Relaxed surfaces of KSrBa6Bi3Te3 (R3)

Miller indices refer to the conventional cell with roughly a = 14.7 Å, c = 9.1 Å. A slab's termination, or an adsorbate's site, needn't be the most stable one. Unless it was free, the lattice is the bulk crystal's, which may come from another functional.

A (01-12) slab (18 Ba, 9 Bi, 3 K, 3 Sr and 9 Te atoms), relaxed in r2SCAN+rVV10 with the first 16 atoms held:
42
Lattice="9.0441 0 0 0 14.7607 0 0 0 28.5832" pbc="T T F"
Ba 1.995 10.011 12.123
Ba 6.423 12.226 12.18
Ba 0.251 3.681 12.743
Ba 4.752 3.558 12.774
Te 2.293 6.459 13.227
Bi 6.905 0.914 13.346
Ba 0.616 13.737 14.243
Ba 5.002 8.449 14.269
Te 8.324 10.148 14.298
Bi 3.822 11.957 14.442
Te 6.82 5.534 14.832
Bi 2.33 1.889 14.972
Sr 4.95 0 15.935
K 0.481 7.38 16.085
Ba 8.038 2.631 16.403
Ba 3.422 4.846 16.46
Ba 0.168 5.139 8.085
Ba 7.718 10.773 8.645
Ba 3.237 11.146 8.656
Te 5.634 13.495 8.844
Bi 1.061 8.337 8.924
Te 2.123 3.084 9.934
Ba 7.895 1.057 9.988
Ba 3.756 6.303 9.977
Bi 6.808 4.529 10.196
Te 0.74 12.804 10.544
Bi 5.348 9.272 10.699
K 3.467 0.134 11.358
Sr 7.999 7.369 11.608
Ba 6.423 11.18 16.951
Ba 1.779 11.126 17.383
Te 8.505 13.945 17.477
Bi 3.962 8.283 17.816
Te 5.283 2.745 18.385
Ba 2.21 1.232 18.524
Ba 6.73 6.074 18.55
Bi 0.75 4.398 18.804
Te 4.191 13.027 19.066
Bi 8.276 9.3 19.361
Sr 1.636 7.23 19.911
K 6.74 0.3 20.114
Ba 5.203 10.09 20.455

A (01-12) slab (18 Ba, 9 Bi, 3 K, 3 Sr and 9 Te atoms), relaxed in r2SCAN+rVV10 with the first 16 atoms held:
42
Lattice="9.0441 0 0 0 14.7607 0 0 0 28.3219" pbc="T T F"
K 6.484 7.38 11.862
Ba 4.996 2.631 12.18
Ba 0.38 4.846 12.237
Ba 7.754 10.938 12.83
Ba 3.252 11.061 12.8
Te 5.294 13.839 13.284
Bi 0.863 8.294 13.403
Ba 8.003 1.069 14.325
Ba 3.617 6.357 14.3
Te 2.281 2.768 14.354
Bi 6.823 4.577 14.498
Te 0.777 12.915 14.889
Bi 5.332 9.27 15.028
Sr 7.951 7.38 15.992
K 3.483 0 16.142
Ba 1.995 10.011 16.46
Ba 3.097 12.611 7.964
Ba 7.706 9.602 8.101
Ba 1.69 3.441 8.621
Ba 6.243 3.749 8.655
Te 8.581 6.357 8.795
Bi 3.998 0.967 8.981
Te 5.089 10.463 9.9
Bi 0.624 11.715 9.973
Ba 6.698 13.808 10.08
Ba 2.095 8.329 10.174
Te 3.806 5.4 10.503
Bi 8.401 1.932 10.61
Sr 1.957 0.045 11.821
Ba 6.37 12.228 16.557
Ba 0.238 3.672 17.436
Ba 4.803 3.74 17.476
Te 2.378 6.578 17.454
Bi 6.989 0.834 17.623
Te 8.275 10.152 18.393
Ba 5.161 8.626 18.657
Bi 3.725 11.836 18.812
Ba 0.668 13.54 18.78
Te 7.047 5.848 18.893
Bi 2.442 1.747 19.215
Sr 4.906 14.623 19.972
K 0.566 7.588 20.164

A (02-21) slab (12 Ba, 6 Bi, 2 K, 2 Sr and 6 Te atoms), relaxed in r2SCAN+rVV10 with the first 11 atoms held:
28
Lattice="10.4548 0 0 -0.0348 10.4547 0 0 0 26.1433" pbc="T T F"
Ba 1.908 1.812 11.613
Ba 3.387 8.553 11.626
Te -0.01 9.129 12.342
Bi 5.287 1.193 12.449
Sr 8.53 1.919 13.016
Ba 7.105 8.536 13.127
Bi 7.955 5.159 13.744
Ba 4.609 4.381 14.14
Ba 0.827 6.017 14.327
Te 1.326 2.586 14.957
Bi 4.018 7.706 15
Ba 1.475 3.351 7.993
Bi 2.676 0.288 8.512
Ba 9.885 9.801 9.054
Ba 5.977 0.626 9.168
Bi 9.01 2.607 9.596
Te 6.883 7.878 9.689
K 5.878 4.532 10.4
Ba 9.493 5.863 10.76
Te 2.471 5.187 10.922
Ba 4.575 0.729 15.804
Te 7.893 0.056 15.913
K 0.646 9.597 15.954
Ba 7.171 7.088 16.842
Ba 8.912 3.306 16.889
Te 5.503 3.858 17.448
Sr 3.001 5.861 17.736
Bi 10.344 6.394 17.672

A (3-1-21) slab (18 Ba, 9 Bi, 3 K, 3 Sr and 9 Te atoms), relaxed in r2SCAN+rVV10 with the first 14 atoms held:
42
Lattice="9.0441 0 0 -0.0402 14.8098 0 0 0 28.3123" pbc="T T F"
Ba 6.619 3.655 12.187
Ba 1.955 11.025 12.166
Bi 3.864 5.399 13.42
Te 8.284 9.208 13.368
Te 5.294 0.877 13.902
Sr 1.909 2.699 13.918
Te 0.737 13.834 13.9
Ba 6.383 12.08 14.115
Bi 3.782 9.985 15.009
Bi 8.333 4.476 15.076
Ba 1.711 7.213 15.427
Ba 6.253 7.301 15.518
Ba 8.003 0.966 16.147
K 3.443 13.668 16.125
Ba 8.013 3.815 8.227
Ba 3.429 10.838 8.154
Te 5.446 2.063 9.227
Bi 0.843 12.59 9.165
Te 6.706 6.559 9.629
Te 2.125 8.193 9.757
Sr 8.121 9.822 9.824
Ba 3.497 4.895 9.887
Bi 0.844 2.748 10.741
Bi 5.358 11.773 10.763
Ba 3.162 14.784 10.816
Ba 7.712 14.576 10.852
K 0.376 6.243 11.912
Ba 4.913 8.411 11.885
Ba 4.993 3.577 16.526
Ba 0.598 11.079 16.503
Te 2.288 1.646 17.624
Bi 6.903 12.865 17.697
Sr 5.07 10.171 18.1
Ba 0.517 4.509 18.274
Te 3.592 6.677 18.343
Te 8.107 8.081 18.303
Bi 7.038 2.481 19.436
Bi 2.525 11.883 19.532
Ba 4.69 14.735 19.542
Ba 0.171 14.489 19.705
Ba 1.639 8.772 20.209
K 6.118 5.713 20.304

A (4-3-11) slab (24 Ba, 12 Bi, 4 K, 4 Sr and 12 Te atoms), relaxed in r2SCAN+rVV10 with the first 24 atoms held:
56
Lattice="10.4548 0 0 5.1579 16.5468 0 0 0 28.024" pbc="T T F"
Te 6.483 7.469 11.455
K 11.149 12.293 11.796
Bi 5.183 16.029 12.636
Ba 3.352 5.902 12.744
Te 7.769 12.024 12.691
Ba 9.767 8.816 12.895
Ba 7.101 0.472 12.957
Bi 3.983 2.434 13.018
Ba 4.336 12.685 13.135
Ba 7.07 4.474 13.206
Te 10.41 5.408 13.518
Bi 13.113 9.44 13.506
Sr 8.425 15.723 13.505
Ba 5.985 9.161 14.506
Te 11.676 14.097 14.757
K 11.184 2.374 15.099
Bi 5.218 6.109 15.939
Te 7.803 2.104 15.994
Ba 8.545 12.53 16.047
Ba 14.96 15.443 16.197
Ba 12.293 7.099 16.26
Bi 9.175 9.062 16.321
Ba 4.371 2.765 16.438
Ba 12.263 11.102 16.509
Ba 11.585 12.484 8.052
Te 1.516 0.719 8.359
K 5.838 5.638 8.595
Bi 10.288 9.621 9.252
Ba 14.014 16.216 9.321
Te 2.6 5.518 9.46
Bi 4.182 12.32 9.454
Ba 4.5 1.973 9.608
Ba 7.043 10.331 9.844
Ba 9.748 6.123 9.917
Bi 7.862 3.015 10.036
Ba 7.112 14.437 10.003
Te 10.603 15.185 10.105
Sr 2.971 9.051 10.187
Ba 11.26 2.588 11.153
Te 5.163 12.048 16.801
Bi 7.87 16.031 16.77
Sr 8.453 5.766 16.857
Te 11.57 4.235 18.035
Ba 11.152 15.774 18.141
K 6.142 8.978 18.362
Te 2.84 9.013 19.206
Bi 10.189 12.538 19.248
Ba 6.946 13.766 19.351
Ba 1.746 1.327 19.525
Ba 4.416 5.653 19.522
Ba 8.254 2.831 19.567
Te 4.966 2.159 19.844
Ba 9.933 8.948 19.752
Bi 14.497 15.671 19.775
Sr 13.342 12.433 19.956
Bi 7.739 6.228 20.056

A (21-31) slab (18 Ba, 9 Bi, 3 K, 3 Sr and 9 Te atoms), relaxed in r2SCAN+rVV10 with the first 17 atoms held:
42
Lattice="9.0441 0 0 0.0402 14.8098 0 0 0 28.316" pbc="T T F"
Ba 6.659 10.134 11.885
Ba 8.003 0.1 12.216
Ba 3.422 7.592 12.166
Te 5.334 13.015 13.422
Bi 0.821 9.419 13.526
K 3.483 1.142 14.048
Bi 6.905 2.933 14.023
Bi 2.33 4.829 13.988
Ba 8.038 6.439 14.058
Te 5.322 8.393 15.023
Te 0.817 13.945 15.024
Ba 3.292 11.211 15.589
Ba 7.794 11.176 15.711
Sr 4.95 4.722 16.106
Ba 0.616 2.745 16.15
Ba 6.423 0.204 16.431
Ba 2 7.521 16.481
Ba 0.496 0.026 8.19
Ba 5.001 7.601 8.26
Bi 6.973 1.832 9.239
Te 2.542 5.721 9.294
K 0.645 8.768 9.461
Ba 5.199 13.646 9.557
Bi 3.864 10.354 9.733
Bi 8.365 12.18 9.796
Te 2.359 0.786 10.874
Te 6.848 6.655 10.876
Ba 0.238 3.869 10.981
Ba 4.737 3.63 11.118
Sr 1.999 12.178 11.789
Te 8.39 5.499 17.817
Bi 3.88 2.131 17.932
K 6.818 8.459 18.317
Ba 2.246 13.988 18.264
Bi 5.256 12.048 18.356
Bi 0.801 10.605 18.506
Te 8.56 1.108 19.446
Te 4.072 6.48 19.361
Ba 6.258 3.683 19.733
Ba 1.747 4.001 19.747
Sr 7.833 12.711 20.034
Ba 3.488 9.797 20.215

A (3-2-12) slab (24 Ba, 12 Bi, 4 K, 4 Sr and 12 Te atoms), relaxed in r2SCAN+rVV10 with the first 22 atoms held:
56
Lattice="10.4548 0 0 5.1926 16.5139 0 0 0 28.0757" pbc="T T F"
Ba 6.055 15.413 11.491
Bi 4.052 0.714 11.595
K 11.253 2.795 11.661
Ba 9.837 13.801 11.832
Te 7.873 3.689 11.933
Te 5.252 7.819 11.932
Ba 12.367 7.505 12.865
Te 6.553 12.358 13.175
Ba 7.17 0.648 13.557
Bi 10.549 0.325 14.546
Bi 2.762 4.497 14.519
Ba 9.667 10.731 14.582
Ba 13.876 13.643 14.745
Ba 6.089 5.496 14.8
Sr 3.337 1.193 14.854
Bi 9.28 7.311 14.904
K 6.026 9.392 14.97
Ba 9.871 3.884 15.141
Te 13.1 10.286 15.242
Te 10.479 14.416 15.242
Ba 7.14 14.101 16.174
Te 6.588 2.44 16.484
Bi 5.552 3.504 7.893
Bi 8.182 7.701 8.005
Ba 4.675 13.977 8.039
Ba 3.149 0.962 8.215
Ba 4.922 7.096 8.222
Bi 3.895 10.632 8.183
Sr 8.807 4.433 8.368
Ba 11.399 8.569 8.371
K 11.209 12.522 8.437
Te 10.285 1.103 8.623
Te 7.982 13.929 8.785
Ba 7.089 1.01 9.668
Ba 7.196 10.579 9.75
Te 11.855 5.656 9.967
Ba 4.475 4.207 11.127
Bi 13.194 14.391 11.169
Bi 10.515 10.25 11.302
Ba 8.627 7.092 11.422
Sr 13.85 11.056 11.458
Ba 12.364 7.204 16.863
Ba 9.903 0.809 17.831
Ba 3.38 3.684 17.906
Ba 11.241 12.015 17.996
Bi 5.423 6.773 18.119
Bi 7.765 11.335 18.072
Sr 8.659 8.163 18.159
K 11.215 15.999 18.162
Te 2.758 0.221 18.513
Ba 4.39 10.212 18.532
Bi 14.241 13.948 18.452
Te 10.532 4.373 18.551
Ba 7.332 4.292 19.209
Te 11.623 9.105 19.502
Ba 6.728 13.889 20.076

A (10-10) slab (18 Ba, 9 Bi, 3 K, 3 Sr and 9 Te atoms), relaxed in r2SCAN+rVV10 with the first 16 atoms held:
42
Lattice="9.0842 0 0 0 14.7607 0 0 0 28.446" pbc="T T F"
Ba 7.176 6.312 12.024
Ba 2.655 8.404 12.161
Ba 1.119 3.699 12.319
Ba 5.683 11.203 12.289
Bi 3.916 5.491 13.532
Te 8.315 9.227 13.549
Te 2.259 0.921 14.081
Ba 5.683 2.534 14.063
Bi 6.944 13.847 14.127
Ba 1.119 12.13 14.17
Te 8.315 4.613 15.145
Bi 3.916 10.184 15.115
K 1.318 7.38 15.678
Sr 5.701 7.38 15.678
Ba 4.148 13.692 16.285
Ba 8.711 1.024 16.422
Ba 5.368 0.978 8.195
Ba 9.019 3.899 8.167
Ba 4.026 10.884 8.329
Bi 6.653 12.79 9.069
Te 2.327 1.914 9.352
Bi 0.891 6.616 9.71
Te 5.371 8.328 9.897
Ba 8.518 9.826 9.894
Ba 4.052 5.027 9.967
Bi 6.901 2.84 10.581
Te 2.094 11.872 10.821
Sr 8.717 14.609 11.167
K 4.221 14.631 11.57
Ba 2.614 3.873 16.708
Ba 7.17 10.98 17.214
Te 5.287 1.86 17.614
Bi 0.884 12.939 17.756
Bi 4.014 6.628 18.335
Te 8.505 8.016 18.428
Ba 2.704 10.016 18.428
Ba 6.981 4.754 18.475
Te 4.976 12.472 19.449
Sr 2.812 0.253 19.536
Bi 0.661 2.804 19.495
K 7.481 14.717 19.998
Ba 1.482 6.032 20.321

A (13-41) slab (24 Ba, 12 Bi, 4 K, 4 Sr and 12 Te atoms), relaxed in r2SCAN+rVV10 with the first 23 atoms held:
56
Lattice="10.4548 0 0 5.1579 16.5468 0 0 0 28.15" pbc="T T F"
Ba 12.328 9.394 11.502
Te 6.483 15.7 11.617
Ba 7.105 5.376 11.76
Ba 9.598 13.554 11.767
Te 13.031 12.802 12.028
Ba 0.827 2.607 12.103
Bi 5.252 8.542 12.1
Sr 8.495 9.052 12.867
Bi 4.018 3.997 13.275
Ba 13.807 15.786 13.644
Te 10.41 16.106 14.506
K 11.218 5.622 14.576
Bi 7.92 11.897 14.582
Ba 4.574 11.033 14.712
Ba 7.136 2.767 14.805
Te 11.746 9.072 14.92
Ba 4.405 6.927 15.07
Ba 7.07 15.295 15.063
Te 7.838 6.174 15.331
Bi 10.515 1.915 15.403
Ba 11.247 12.527 15.406
Sr 3.302 2.425 16.17
Bi 14.438 13.916 16.578
K 5.571 2.297 7.709
Te 4.854 13.112 8.047
Bi 12.981 8.621 8.091
Ba 11.967 12.013 8.18
Te 6.802 5.805 8.308
Ba 9.74 7.876 8.349
Ba 7.311 15.54 8.278
Ba 5.751 9.489 8.688
Te 2.288 2.544 8.837
Ba 9.537 3.771 8.764
Bi 10.611 15.306 8.787
Sr 13.717 15.346 9.817
Ba 3.443 5.815 9.922
Bi 9.07 10.681 10
Bi 7.98 1.926 11.206
Te 10.495 6.096 11.223
K 5.939 12.25 11.268
Ba 4.58 1.113 11.372
Ba 8.687 9.161 16.977
Te 5.177 9.578 17.935
Ba 9.899 4.459 18.005
K 11.058 15.452 17.978
Bi 2.945 5.053 18.126
Ba 7.355 12.72 18.105
Ba 9.758 0.308 18.213
Te 6.882 2.414 18.42
Ba 12.197 8.342 18.592
Te 7.811 16.345 18.552
Ba 6.255 6.192 18.658
Bi 10.57 11.744 18.763
Sr 13.694 12.012 19.017
Bi 9.242 7.202 19.763
Ba 3.968 2.512 20.057
